Relaxed point defects in AgAl2LiZn3MgO8 (P2)

Each is one defect in a periodic cell, named by the atoms that it adds and removes. Nearby atoms may have rearranged, and its site needn't be the most stable one. Unless it was free, the lattice is the bulk crystal's, which may come from another functional.

Ag in place of one Mg atom (Ag6Al10Li5Mg4O40Zn15, charge -1), relaxed in r2SCAN:
80
Lattice="0.0019 -8.4773 -4.6786 4.6813 0 -9.3509 9.3529 0 4.6911" pbc="T T T"
Al 7.012 -8.471 -11.701
Zn 4.681 -6.322 -11.709
O 6.039 -7.37 -10.719
O 8.316 -5.228 -10.367
O 5.737 -3.293 -10.369
Zn 7.011 -6.316 -9.368
Al 4.686 -4.284 -9.356
O 5.742 -5.23 -8.298
O 10.394 -5.188 -8.289
O 3.631 -3.313 -8.329
O 8.304 -3.251 -8.318
O 12.624 -7.247 -8.051
O 7.984 -7.344 -7.974
O 6.125 -1.132 -8.034
O 3.284 -7.296 -7.929
Al 11.715 -8.421 -7.095
Zn 4.742 -2.235 -7.088
Al 7.029 -8.475 -7.015
Zn 4.695 -6.277 -6.99
Zn 9.358 -6.284 -7.021
Li 2.342 -4.27 -6.983
Li 7.022 -4.266 -7.011
Li 11.703 -4.283 -7.013
Zn 9.363 -2.197 -7.01
Al 2.325 -8.393 -6.918
O 3.532 -0.952 -6.343
O 6.075 -7.348 -6.054
O 10.755 -7.322 -6.091
O 7.96 -1.139 -6.067
O 1.414 -7.211 -5.971
O 12.582 -1.156 -5.979
O 3.677 -5.195 -5.703
O 8.3 -5.22 -5.741
O 12.99 -5.237 -5.72
O 5.74 -3.258 -5.711
O 10.402 -3.274 -5.707
Zn 7.067 -6.339 -4.661
Zn 11.693 -6.305 -4.671
Al 9.343 -4.255 -4.685
Mg 7.013 -2.168 -4.69
Ag 2.349 -2.036 -4.665
Ag 9.362 -0.023 -4.695
Ag 4.691 -8.47 -4.632
Zn 2.374 -6.194 -4.617
Al 4.723 -4.243 -4.643
Mg 11.676 -2.219 -4.625
Ag 4.574 -0.12 -4.603
O 10.385 -5.24 -3.657
O 8.29 -3.258 -3.68
O 1.032 -5.183 -3.606
O 5.801 -5.242 -3.639
O 3.75 -3.425 -3.448
O 8.018 -7.389 -3.295
O 3.3 -7.309 -3.265
O 6.091 -1.133 -3.299
O 10.733 -1.13 -3.291
Li 2.34 -4.227 -2.356
Zn 9.354 -6.285 -2.322
Zn 4.688 -6.237 -2.348
Li 7.029 -4.244 -2.348
Zn 4.693 -2.175 -2.317
Zn 9.349 -2.214 -2.346
O 6.046 -7.337 -1.412
O 3.312 -1.096 -1.365
O 7.954 -1.147 -1.38
O 10.32 -3.426 -1.2
O 8.265 -5.209 -1.061
O 5.743 -3.255 -1.004
Ag 9.458 -0.148 -0.056
Ag 9.358 -8.467 -0.01
Zn 6.966 -6.245 -0.046
Al 9.346 -4.255 -0.012
Al 4.673 -4.23 0.006
Mg 2.355 -2.185 -0.039
Mg 7.033 -2.186 0.014
O 8.307 -3.27 1.04
O 6.085 -1.152 1.388
O 10.513 -0.944 1.695
Zn 9.295 -2.238 2.416
Al 7.03 -0.01 2.355

Ag in place of one Zn atom (Ag6Al10Li5Mg5O40Zn14, charge -1), relaxed in r2SCAN:
80
Lattice="0.0019 -8.4773 -4.6786 4.6813 0 -9.3509 9.3529 0 4.6911" pbc="T T T"
Al 7.042 -8.459 -11.674
Zn 4.675 -6.298 -11.703
O 6.077 -7.329 -10.725
O 8.297 -5.192 -10.385
O 5.896 -3.386 -10.288
Mg 7.065 -2.183 -9.352
Ag 9.422 -8.466 -9.327
Zn 7.018 -6.265 -9.34
Al 4.729 -4.261 -9.347
Al 9.357 -4.246 -9.334
O 10.382 -5.244 -8.294
O 3.647 -3.295 -8.321
O 8.347 -3.244 -8.284
O 5.76 -5.214 -8.247
O 12.659 -7.361 -7.971
O 7.964 -7.349 -7.965
O 6.127 -1.135 -7.966
O 3.39 -7.242 -7.948
Zn 4.719 -2.209 -7.058
Al 2.431 -8.42 -7.046
Zn 9.364 -6.323 -6.995
Zn 4.727 -6.241 -6.961
Li 2.339 -4.291 -7.024
Li 11.714 -4.268 -7.024
Li 7.049 -4.248 -7.016
Zn 9.382 -2.188 -6.975
O 1.435 -7.325 -6.077
O 3.326 -1.176 -6.118
O 6.073 -7.351 -6.032
O 10.741 -7.365 -6.034
O 7.985 -1.115 -6.024
O 12.388 -0.945 -5.809
O 3.633 -5.182 -5.709
O 8.308 -5.222 -5.719
O 13.015 -5.225 -5.7
O 5.755 -3.251 -5.716
O 10.406 -3.281 -5.687
Zn 2.328 -6.262 -4.678
Zn 7.024 -6.291 -4.666
Zn 11.718 -6.308 -4.677
Al 9.354 -4.26 -4.666
Al 4.695 -4.216 -4.684
Mg 2.369 -2.216 -4.74
Mg 7.03 -2.173 -4.67
Ag 4.634 -0.003 -4.707
Mg 11.663 -2.218 -4.604
O 3.633 -3.266 -3.652
O 1.031 -5.217 -3.637
O 5.74 -5.184 -3.646
O 10.408 -5.233 -3.632
O 8.295 -3.28 -3.638
O 1.649 -0.94 -3.532
O 3.286 -7.312 -3.297
O 7.948 -7.342 -3.288
O 6.054 -1.134 -3.316
O 10.707 -1.173 -3.228
Zn 9.374 -6.342 -2.352
Zn 4.631 -6.205 -2.364
Al 6.941 -8.411 -2.297
Li 7.021 -4.284 -2.318
Li 2.297 -4.22 -2.319
Zn 4.668 -2.203 -2.349
Zn 9.322 -2.225 -2.299
Al 6.996 -0.004 -2.342
Al 11.698 -0.014 -2.329
O 5.977 -7.228 -1.409
O 7.912 -1.163 -1.382
O 3.307 -1.122 -1.385
O 8.319 -5.283 -1.091
O 5.703 -3.269 -1.043
O 10.386 -3.299 -1.021
Ag 0.066 -0.123 -0.063
Zn 7.02 -6.296 0.01
Al 9.308 -4.281 -0.005
Mg 6.975 -2.191 0.018
Ag 9.297 -0.142 0.045
Ag 4.663 -0.013 0.022
O 8.116 -3.435 0.934
O 6.062 -1.117 1.399
Ag 9.34 -2.069 2.322

Ag in place of one Al atom (Ag6Al9Li5Mg5O40Zn15, charge -2), loosely relaxed in r2SCAN:
80
Lattice="0.0019 -8.4773 -4.6786 4.6813 0 -9.3509 9.3529 0 4.6911" pbc="T T T"
Zn 4.677 -6.245 -11.678
O 6.064 -6.985 -10.627
O 5.732 -3.373 -10.475
O 8.417 -5.173 -10.315
Ag 4.812 -8.412 -9.575
Mg 7.07 -2.335 -9.432
Zn 11.764 -6.335 -9.283
Zn 7.068 -6.172 -9.258
Al 4.662 -4.215 -9.335
Ag 4.836 -0.155 -9.247
O 10.503 -5.206 -8.256
O 3.504 -3.326 -8.324
O 8.408 -3.27 -8.333
O 5.722 -5.101 -8.222
O 5.878 -1.761 -8.081
O 3.33 -7.375 -7.986
O 12.706 -7.394 -7.939
O 8.008 -7.298 -7.91
Ag 7.013 -0.014 -7.53
Al 6.995 -8.44 -7.018
Zn 4.669 -6.26 -7.023
Zn 9.384 -6.244 -6.983
Li 11.713 -4.227 -6.962
Li 6.977 -4.004 -7.001
Zn 9.394 -2.189 -7.006
Zn 4.541 -2.357 -6.904
O 1.339 -7.362 -6.119
O 6.033 -7.331 -6.037
O 10.761 -7.321 -6.039
O 3.217 -1.177 -5.977
O 8.021 -1.473 -5.947
O 3.587 -5.145 -5.79
O 8.317 -5.175 -5.715
O 12.941 -5.164 -5.703
O 10.463 -3.29 -5.687
O 5.656 -3.311 -5.592
Zn 2.243 -6.24 -4.761
Ag 9.146 -0.061 -4.796
Zn 7.016 -6.256 -4.695
Al 9.362 -4.212 -4.661
Mg 11.684 -2.15 -4.662
Ag 4.532 -8.398 -4.591
Zn 11.725 -6.277 -4.642
Al 4.635 -4.333 -4.599
Mg 2.318 -2.256 -4.622
Mg 6.959 -2.244 -4.606
O 0.967 -5.174 -3.695
O 5.829 -5.158 -3.576
O 10.383 -5.228 -3.618
O 3.588 -3.337 -3.576
O 8.319 -3.287 -3.569
O 3.498 -6.752 -3.425
O 7.952 -7.336 -3.3
O 1.388 -1.156 -3.297
O 6.031 -1.112 -3.275
O 10.741 -1.08 -3.307
Li 11.644 -4.26 -2.358
Zn 9.359 -2.126 -2.361
Al 2.352 -0.016 -2.35
Zn 9.322 -6.284 -2.347
Li 2.357 -4.515 -2.345
Li 7.059 -4.236 -2.321
Zn 4.681 -2.224 -2.345
Al 11.705 -0.01 -2.295
Zn 4.824 -6.227 -2.207
O 3.296 -1.17 -1.4
O 7.961 -1.089 -1.382
O 6.118 -7.378 -1.283
O 8.274 -5.212 -1.052
O 5.798 -3.237 -1.032
O 10.362 -3.232 -1.041
Al 4.797 -4.226 0.039
Al 9.294 -4.202 -0.024
Mg 7.018 -2.106 -0.003
Ag 9.376 -0.001 0.019
O 8.274 -3.21 1.019
O 6.078 -1.094 1.37
Zn 9.364 -2.223 2.365
Al 7.03 0.001 2.364
O 7.987 -1.135 3.312

Ag in place of one Al atom (Ag6Al9Li5Mg5O40Zn15, charge -1, atomic moments summing to 0.9 μB), loosely relaxed in r2SCAN:
80
Lattice="0.0019 -8.4773 -4.6786 4.6813 0 -9.3509 9.3529 0 4.6911" pbc="T T T"
Zn 4.656 -6.239 -11.692
O 6.024 -7.073 -10.677
O 5.709 -3.36 -10.455
O 8.375 -5.164 -10.329
Ag 4.771 -8.396 -9.481
Mg 7.052 -2.362 -9.419
Zn 7.043 -6.235 -9.316
Al 4.649 -4.248 -9.344
Ag 4.853 -0.131 -9.296
O 10.478 -5.213 -8.267
O 5.723 -5.144 -8.253
O 3.523 -3.332 -8.324
O 8.379 -3.276 -8.306
O 5.858 -1.678 -8.063
O 3.31 -7.36 -7.958
O 12.713 -7.404 -7.973
O 7.98 -7.305 -7.925
Ag 7.003 -0.053 -7.518
Al 6.998 -8.453 -7.011
Zn 4.684 -6.27 -7.017
Zn 9.374 -6.266 -6.996
Li 11.699 -4.244 -6.974
Li 7.003 -4.133 -6.994
Zn 9.408 -2.198 -7.01
Zn 4.523 -2.371 -6.897
O 1.36 -7.336 -6.069
O 10.763 -7.329 -6.057
O 6.034 -7.348 -6.02
O 8.045 -1.328 -6.007
O 3.235 -1.169 -5.989
O 3.627 -5.15 -5.763
O 8.316 -5.191 -5.718
O 12.926 -5.184 -5.709
O 10.449 -3.283 -5.698
O 5.703 -3.29 -5.626
Zn 7.024 -6.269 -4.681
Zn 2.293 -6.187 -4.732
Al 9.361 -4.221 -4.669
Mg 6.988 -2.179 -4.659
Mg 11.689 -2.169 -4.666
Ag 9.242 -0.061 -4.715
Ag 4.541 -8.411 -4.618
Zn 11.703 -6.295 -4.644
Al 4.674 -4.284 -4.614
Mg 2.318 -2.226 -4.625
O 0.989 -5.168 -3.679
O 5.813 -5.163 -3.583
O 10.382 -5.224 -3.617
O 3.605 -3.31 -3.593
O 8.319 -3.25 -3.619
O 3.475 -6.874 -3.363
O 7.97 -7.335 -3.292
O 1.383 -1.144 -3.279
O 6.041 -1.123 -3.279
O 10.757 -1.105 -3.302
Li 11.647 -4.263 -2.353
Zn 9.361 -2.145 -2.353
Al 7.031 -8.467 -2.314
Zn 9.33 -6.277 -2.336
Li 2.343 -4.432 -2.342
Li 7.058 -4.21 -2.333
Zn 4.683 -2.214 -2.336
Al 2.342 -0.009 -2.325
Al 11.718 -0.011 -2.31
Zn 4.818 -6.196 -2.208
O 3.28 -1.171 -1.369
O 7.965 -1.105 -1.381
O 6.108 -7.357 -1.303
O 8.283 -5.198 -1.053
O 5.772 -3.236 -1.019
O 10.376 -3.234 -1.035
Al 4.764 -4.229 0.042
Al 9.306 -4.2 -0.016
Mg 7.017 -2.117 0.003
Ag 9.377 -0.001 0.008
Zn 7.074 -6.316 0.053
O 8.273 -3.22 1.029
O 6.078 -1.087 1.37
Zn 9.35 -2.218 2.36
O 7.988 -1.12 3.329

Mg in place of one O atom (Ag5Al10Li5Mg6O39Zn15, charge +2), loosely relaxed in r2SCAN:
80
Lattice="0.0019 -8.4773 -4.6786 4.6813 0 -9.3509 9.3529 0 4.6911" pbc="T T T"
Zn 4.569 -6.408 -11.768
O 6.327 -7.086 -10.978
O 5.915 -3.417 -10.507
O 8.385 -5.351 -10.371
Ag 4.866 -8.306 -9.541
Al 4.749 -4.298 -9.392
Al 9.391 -4.317 -9.31
Zn 7.08 -6.411 -9.208
Mg 7.065 -2.201 -9.219
O 3.728 -3.259 -8.411
O 5.767 -5.257 -8.304
O 10.431 -5.286 -8.268
O 8.32 -3.344 -8.292
O 12.655 -7.464 -8.037
O 3.389 -7.392 -8.031
O 6.052 -1.14 -7.945
O 7.96 -7.408 -7.832
Al 2.405 -8.47 -7.055
Al 7.104 -0.021 -7.08
Zn 4.698 -6.312 -6.982
Li 7.034 -4.313 -6.961
Li 11.681 -4.322 -6.998
Zn 4.683 -2.25 -7.004
Zn 9.365 -2.219 -7.002
Zn 9.387 -6.341 -6.95
O 1.382 -7.362 -6.164
O 10.782 -7.399 -6.03
O 7.951 -1.151 -6.035
O 3.361 -1.131 -6.029
O 5.904 -7.483 -5.914
O 13.049 -5.258 -5.751
O 8.284 -5.267 -5.707
O 3.609 -5.194 -5.739
O 10.398 -3.302 -5.723
O 5.668 -3.263 -5.634
Zn 2.401 -6.441 -4.764
Mg 2.352 -2.232 -4.801
Zn 6.984 -6.34 -4.678
Zn 11.722 -6.312 -4.671
Al 9.341 -4.274 -4.681
Mg 7.002 -2.2 -4.656
Mg 11.689 -2.238 -4.678
Al 4.641 -4.279 -4.624
Ag 9.346 -0.075 -4.604
Ag 4.266 -8.142 -4.239
O 1.047 -5.337 -3.721
O 10.422 -5.236 -3.653
O 5.719 -5.228 -3.593
O 8.287 -3.296 -3.649
O 3.505 -3.386 -3.506
O 7.966 -7.402 -3.322
O 1.48 -1.24 -3.29
O 10.767 -1.229 -3.261
O 6.022 -1.108 -3.324
Zn 4.766 -6.434 -2.364
Zn 9.329 -6.312 -2.398
Li 11.674 -4.309 -2.362
Mg 2.293 -4.874 -2.287
Li 7.036 -4.305 -2.341
Li 2.392 -2.465 -2.315
Zn 4.816 -2.184 -2.268
Zn 9.314 -2.232 -2.343
Al 11.705 -0.066 -2.332
Al 6.945 -0.048 -2.234
O 6.077 -7.431 -1.341
O 3.305 -1.172 -1.342
O 7.918 -1.217 -1.345
O 8.291 -5.269 -1.078
O 10.4 -3.31 -1.056
O 5.729 -3.329 -1.007
Al 9.347 -4.305 -0.054
Ag 0.047 -0.122 -0.116
Zn 7.022 -6.34 -0.008
Mg 6.982 -2.229 0.035
Ag 9.366 -0.09 -0.002
O 8.307 -3.341 1.018
O 5.957 -1.093 1.295
Zn 9.262 -2.208 2.265
Al 6.984 -0.049 2.3
O 7.92 -1.223 3.242

Mg in place of one O atom (Ag5Al10Li5Mg6O39Zn15, charge +4), relaxed in r2SCAN:
80
Lattice="0.0019 -8.4773 -4.6786 4.6813 0 -9.3509 9.3529 0 4.6911" pbc="T T T"
Zn 4.586 -6.383 -11.773
O 6.438 -7.011 -11.079
O 5.905 -3.413 -10.518
O 8.403 -5.275 -10.347
Ag 4.833 -8.46 -9.477
Al 4.749 -4.311 -9.418
Zn 11.733 -6.327 -9.281
Al 9.396 -4.248 -9.254
Zn 7.123 -6.371 -9.22
Mg 7.027 -2.21 -9.225
O 3.71 -3.306 -8.415
O 5.789 -5.255 -8.34
O 10.435 -5.255 -8.258
O 8.302 -3.296 -8.261
O 12.687 -7.469 -8.006
O 3.384 -7.398 -8.039
O 8.007 -7.408 -7.894
O 6.013 -1.16 -7.945
Al 2.366 -8.471 -7.098
Zn 4.722 -6.314 -7.051
Zn 9.401 -6.334 -6.956
Li 7.049 -4.324 -6.97
Li 11.68 -4.299 -6.986
Zn 4.637 -2.339 -7.013
Zn 9.353 -2.242 -6.948
Al 6.761 -0.208 -6.736
O 1.318 -7.4 -6.193
O 5.982 -7.419 -6.01
O 10.784 -7.409 -6.036
O 7.93 -1.186 -5.967
O 3.399 -1.132 -6.022
O 13.053 -5.278 -5.764
O 8.297 -5.257 -5.715
O 3.644 -5.244 -5.741
O 10.403 -3.308 -5.7
O 5.662 -3.279 -5.626
Zn 2.103 -6.096 -5.1
Mg 2.338 -2.238 -4.816
Zn 7.014 -6.34 -4.709
Zn 11.718 -6.312 -4.689
Al 9.357 -4.294 -4.671
Mg 11.701 -2.246 -4.685
Ag 4.506 -8.427 -4.566
Al 4.634 -4.292 -4.619
Mg 7.017 -2.291 -4.597
Ag 9.385 -0.183 -4.543
O 1.02 -5.283 -3.726
O 5.703 -5.267 -3.609
O 10.429 -5.262 -3.64
O 8.306 -3.344 -3.605
O 3.501 -3.404 -3.507
O 7.909 -7.403 -3.314
O 1.466 -1.251 -3.323
O 6.044 -1.116 -3.327
O 10.822 -1.277 -3.222
Li 11.664 -4.223 -2.488
Zn 9.264 -6.3 -2.437
Mg 2.298 -4.86 -2.288
Li 7.109 -4.236 -2.303
Li 2.371 -2.466 -2.331
Zn 4.805 -2.19 -2.282
Zn 9.331 -2.233 -2.333
Al 11.722 -0.069 -2.32
Al 7.007 -0.037 -2.278
Zn 5.059 -6.149 -2.088
O 3.252 -1.163 -1.359
O 7.929 -1.213 -1.353
O 6.085 -7.464 -1.253
O 8.274 -5.273 -1.066
O 10.415 -3.353 -1.067
O 5.726 -3.294 -0.998
Al 9.291 -4.255 -0.052
Ag 9.347 -0.039 -0.002
Mg 6.977 -2.183 0.051
O 8.273 -3.308 1.021
O 5.931 -1.094 1.365
Zn 9.262 -2.202 2.261
Al 6.978 -0.053 2.344
O 7.922 -1.237 3.242
Ag 9.353 -0.135 4.575

Mg in place of one Ag atom (Ag4Al10Li5Mg6O40Zn15, charge +1), loosely relaxed in r2SCAN:
80
Lattice="0.0019 -8.4773 -4.6786 4.6813 0 -9.3509 9.3529 0 4.6911" pbc="T T T"
Al 6.968 -8.462 -11.739
Zn 4.676 -6.277 -11.685
O 6.033 -7.352 -10.737
O 8.312 -5.216 -10.394
O 5.726 -3.246 -10.377
Zn 7.019 -6.306 -9.358
Al 4.682 -4.247 -9.357
Ag 4.624 -8.446 -9.291
Al 9.359 -4.243 -9.345
Mg 7.021 -2.188 -9.337
O 5.721 -5.225 -8.309
O 10.419 -5.214 -8.298
O 8.299 -3.266 -8.308
O 3.636 -3.244 -8.339
O 12.819 -7.5 -8.13
O 5.909 -0.971 -8.144
O 7.982 -7.355 -7.978
O 3.208 -7.299 -7.879
Zn 4.685 -6.293 -7.001
Zn 9.352 -6.299 -7.019
Li 7.025 -4.291 -7.006
Li 11.685 -4.262 -7.001
Li 2.343 -4.231 -7.015
Zn 4.676 -2.205 -7.013
Zn 9.358 -2.206 -7.006
O 10.835 -7.294 -6.137
O 7.868 -1.186 -6.145
O 3.301 -1.131 -6.067
O 6.055 -7.351 -6.044
O 1.223 -7.495 -5.89
O 3.612 -5.211 -5.726
O 8.324 -5.226 -5.713
O 12.985 -5.217 -5.723
O 5.716 -3.263 -5.733
O 10.421 -3.261 -5.699
Ag 9.412 -8.437 -4.731
Zn 2.354 -6.275 -4.68
Zn 7.022 -6.299 -4.666
Zn 11.696 -6.29 -4.659
Al 4.67 -4.239 -4.678
Al 9.361 -4.241 -4.666
Mg 2.343 -2.161 -4.675
Mg 6.999 -2.189 -4.679
Mg 11.694 -2.179 -4.675
Ag 9.295 -0.078 -4.741
O 1.045 -5.227 -3.635
O 5.726 -5.208 -3.634
O 10.409 -5.21 -3.602
O 8.308 -3.25 -3.646
O 3.629 -3.25 -3.645
O 3.294 -7.343 -3.31
O 8.008 -7.341 -3.282
O 1.381 -1.124 -3.292
O 6.064 -1.137 -3.3
O 10.749 -1.122 -3.319
Al 11.741 -0.008 -2.382
Al 7.073 -8.453 -2.281
Zn 4.679 -6.289 -2.34
Zn 9.366 -6.268 -2.329
Li 2.353 -4.255 -2.338
Li 7.009 -4.243 -2.337
Zn 4.673 -2.188 -2.327
Zn 9.359 -2.182 -2.335
Al 2.294 -0.011 -2.275
Al 7.015 -0.004 -2.331
O 6.064 -7.336 -1.36
O 7.97 -1.133 -1.361
O 3.286 -1.128 -1.341
O 8.321 -5.22 -1.018
O 5.729 -3.248 -1.013
O 10.403 -3.243 -1.016
Mg 9.358 -8.467 0.008
Zn 7.005 -6.273 0.009
Al 9.362 -4.228 0.02
Mg 7.032 -2.179 0.018
Ag 4.744 -0.08 0.072
O 8.315 -3.253 1.07
O 6.166 -1.179 1.487
Zn 9.363 -2.196 2.348
O 8.123 -0.967 3.481

Zn in place of one O atom (Ag5Al10Li5Mg5O39Zn16, charge +2), loosely relaxed in r2SCAN:
80
Lattice="0.0019 -8.4773 -4.6786 4.6813 0 -9.3509 9.3529 0 4.6911" pbc="T T T"
Zn 4.599 -6.319 -11.687
O 6.241 -7.309 -10.879
O 5.739 -3.254 -10.395
Al 4.688 -4.247 -9.371
Mg 7.036 -2.195 -9.36
Ag 9.288 -8.448 -9.296
Zn 7.034 -6.316 -9.226
O 3.609 -3.275 -8.371
O 8.296 -3.326 -8.369
O 10.374 -5.281 -8.346
O 5.733 -5.219 -8.311
O 3.346 -7.377 -7.987
O 12.692 -7.391 -7.97
O 6.026 -1.229 -7.996
O 7.91 -7.349 -7.848
Zn 9.383 -2.278 -7.063
Zn 4.725 -6.328 -7.023
Zn 9.374 -6.306 -6.977
Li 11.69 -4.294 -6.995
Li 7.029 -4.229 -7.001
Zn 4.628 -2.285 -7.028
Al 6.977 -0.272 -6.944
O 1.313 -7.407 -6.197
O 3.328 -1.123 -6.069
O 10.75 -7.366 -6.042
O 8.001 -1.268 -6.001
O 5.908 -7.457 -5.908
O 3.68 -5.112 -5.813
O 8.308 -5.203 -5.734
O 13.006 -5.245 -5.716
O 10.418 -3.297 -5.744
O 5.752 -3.226 -5.717
Zn 2.322 -6.247 -5.113
Zn 7.035 -6.314 -4.749
Zn 11.703 -6.324 -4.652
Al 9.373 -4.251 -4.68
Al 4.717 -4.199 -4.683
Mg 2.39 -2.195 -4.73
Mg 11.67 -2.19 -4.699
Ag 4.746 -0.072 -4.706
Mg 7.041 -2.252 -4.59
Ag 4.189 -8.026 -4.179
O 5.849 -5.11 -3.659
O 1.166 -5.262 -3.617
O 10.422 -5.229 -3.638
O 8.363 -3.282 -3.6
O 3.669 -3.237 -3.627
O 7.928 -7.371 -3.343
O 1.491 -1.258 -3.267
O 10.749 -1.154 -3.299
O 6.077 -1.137 -3.279
Zn 2.756 -6.248 -2.752
Zn 9.292 -6.298 -2.43
Li 11.683 -4.194 -2.429
Li 2.296 -3.799 -2.379
Al 2.397 -0.054 -2.356
Zn 5.12 -6.245 -2.327
Li 7.128 -4.187 -2.312
Zn 9.371 -2.182 -2.3
Zn 4.699 -2.149 -2.273
Al 11.692 -0.02 -2.338
Al 6.957 -0.03 -2.219
O 6.147 -7.428 -1.288
O 7.955 -1.171 -1.317
O 3.613 -5.294 -1.16
O 3.379 -1.033 -1.243
O 8.367 -5.256 -1.023
O 5.731 -3.315 -1.047
O 10.446 -3.294 -1.018
Zn 7.081 -6.295 0.042
Al 4.668 -4.295 -0.044
Al 9.393 -4.259 0.011
Mg 6.972 -2.204 0.032
Ag 9.418 -0.106 0.062
O 8.306 -3.317 1.04
O 5.914 -1.048 1.286
Zn 9.335 -2.208 2.325
Al 6.993 -0.051 2.287
O 7.919 -1.207 3.226
Ag 9.339 -0.082 4.618

Zn in place of one O atom (Ag5Al10Li5Mg5O39Zn16, charge +4), loosely relaxed in r2SCAN:
80
Lattice="0.0019 -8.4773 -4.6786 4.6813 0 -9.3509 9.3529 0 4.6911" pbc="T T T"
Al 7.001 -8.309 -11.731
Zn 4.329 -6.533 -11.426
O 6.145 -6.901 -10.925
O 5.875 -3.456 -10.567
O 8.441 -5.379 -10.26
Ag 4.809 -8.391 -9.459
Al 4.722 -4.269 -9.392
Zn 11.649 -6.333 -9.302
Al 9.39 -4.263 -9.245
Mg 7.017 -2.167 -9.225
Zn 7.079 -6.377 -9.149
O 3.752 -3.198 -8.405
O 5.768 -5.206 -8.324
O 8.29 -3.273 -8.277
O 10.443 -5.229 -8.222
O 3.332 -7.382 -8.027
O 12.671 -7.436 -8.02
O 6.063 -1.003 -7.975
O 8.034 -7.439 -7.891
Zn 4.722 -6.304 -7.082
Zn 9.377 -6.313 -6.954
Li 7.019 -4.28 -6.962
Li 11.601 -4.261 -6.95
Zn 4.71 -2.178 -7.028
Zn 9.278 -2.154 -6.937
O 1.363 -7.415 -6.146
O 6.018 -7.376 -6.052
O 10.789 -7.376 -6.046
O 3.356 -1.112 -6.025
O 7.863 -0.992 -6.05
O 3.631 -5.181 -5.831
O 8.277 -5.237 -5.724
O 12.915 -5.162 -5.691
O 10.341 -3.25 -5.697
O 5.63 -3.21 -5.633
Zn 2.641 -6.581 -5.029
Mg 2.337 -2.256 -4.842
Ag 13.995 -0.205 -4.783
Zn 7.006 -6.314 -4.696
Al 4.628 -4.287 -4.665
Al 9.302 -4.247 -4.675
Mg 6.982 -2.15 -4.695
Mg 11.689 -2.242 -4.69
Zn 11.626 -6.29 -4.626
Ag 9.382 -0.152 -4.639
O 5.702 -5.233 -3.645
O 10.368 -5.203 -3.619
O 8.231 -3.273 -3.649
O 3.39 -3.529 -3.534
O 1.431 -1.282 -3.36
O 7.94 -7.411 -3.331
O 3.299 -7.158 -3.341
O 10.792 -1.228 -3.267
O 6.015 -1.111 -3.31
Zn 9.287 -2.138 -2.458
Zn 9.321 -6.356 -2.419
Li 6.955 -4.294 -2.43
Li 11.685 -4.277 -2.418
Li 2.338 -2.538 -2.373
Al 2.334 -0.04 -2.448
Zn 4.847 -6.355 -2.316
Zn 4.814 -2.18 -2.254
Al 11.696 -0.06 -2.334
Al 7.008 -0.045 -2.283
Zn 2.416 -4.906 -2.167
O 3.224 -1.241 -1.434
O 6.084 -7.417 -1.317
O 7.917 -1.238 -1.341
O 8.25 -5.331 -1.102
O 10.392 -3.328 -1.109
O 5.72 -3.314 -0.999
Al 9.05 -4.042 -0.347
Ag 4.607 -0.045 -0.041
Ag 9.35 -0.003 -0.038
Mg 6.908 -2.155 0.062
O 8.267 -3.321 0.993
O 5.95 -1.115 1.386
Zn 9.251 -2.202 2.254
Al 6.978 -0.037 2.331
O 7.914 -1.239 3.224

Zn in place of one O atom (Ag5Al10Li5Mg5O39Zn16, charge +3, atomic moments summing to 0.6 μB), relaxed in r2SCAN:
80
Lattice="0.0019 -8.4773 -4.6786 4.6813 0 -9.3509 9.3529 0 4.6911" pbc="T T T"
Al 7.013 -8.413 -11.712
Zn 4.454 -6.452 -11.557
O 6.108 -7.135 -10.822
O 5.82 -3.374 -10.517
O 8.303 -5.291 -10.393
Ag 4.77 -8.418 -9.412
Al 4.7 -4.26 -9.384
Zn 11.642 -6.325 -9.35
Al 9.341 -4.272 -9.33
Zn 7.046 -6.352 -9.196
Mg 7.014 -2.189 -9.237
O 3.696 -3.226 -8.387
O 5.741 -5.203 -8.316
O 10.384 -5.249 -8.3
O 8.289 -3.3 -8.3
O 3.319 -7.373 -7.999
O 12.639 -7.39 -8.015
O 6.056 -1.072 -7.973
O 8.011 -7.406 -7.922
Zn 4.696 -6.298 -7.044
Zn 9.36 -6.307 -6.975
Li 7.018 -4.28 -6.972
Li 11.608 -4.291 -6.987
Zn 4.69 -2.197 -7.03
Zn 9.322 -2.207 -6.984
O 1.377 -7.373 -6.107
O 6.026 -7.369 -6.056
O 3.341 -1.103 -6.061
O 7.926 -1.081 -6.071
O 10.76 -7.362 -6.047
O 3.623 -5.175 -5.781
O 8.286 -5.235 -5.721
O 12.951 -5.195 -5.714
O 10.372 -3.28 -5.71
O 5.687 -3.231 -5.682
Zn 2.46 -6.396 -4.869
Mg 2.347 -2.188 -4.82
Zn 7.002 -6.309 -4.693
Al 9.328 -4.26 -4.674
Al 4.659 -4.244 -4.678
Mg 7.017 -2.175 -4.694
Mg 11.671 -2.224 -4.68
Zn 11.66 -6.304 -4.646
Ag 9.375 -0.122 -4.647
O 5.706 -5.215 -3.645
O 10.394 -5.215 -3.621
O 3.521 -3.339 -3.591
O 8.267 -3.287 -3.642
O 7.945 -7.388 -3.32
O 3.272 -7.238 -3.331
O 1.428 -1.249 -3.311
O 10.763 -1.211 -3.258
O 6.055 -1.13 -3.317
Zn 4.779 -6.331 -2.35
Zn 9.335 -6.342 -2.406
Zn 2.215 -4.981 -2.364
Li 6.999 -4.291 -2.393
Li 11.692 -4.274 -2.4
Li 2.353 -2.559 -2.355
Zn 9.302 -2.193 -2.386
Al 2.347 -0.02 -2.383
Zn 4.798 -2.211 -2.325
Al 7.012 -0.034 -2.3
Al 11.682 -0.032 -2.339
O 6.048 -7.391 -1.369
O 3.237 -1.236 -1.406
O 7.935 -1.203 -1.347
O 8.309 -5.317 -1.052
O 10.413 -3.319 -1.058
O 5.717 -3.325 -1.033
Al 9.218 -4.17 -0.158
Mg 6.955 -2.209 0.016
Ag 4.627 -0.042 -0.016
Ag 9.36 -0.03 -0.009
O 8.284 -3.332 1.029
O 6.008 -1.159 1.361
Zn 9.239 -2.188 2.3
Al 6.974 -0.033 2.316
O 7.911 -1.19 3.267
Ag 9.33 -0.121 4.611
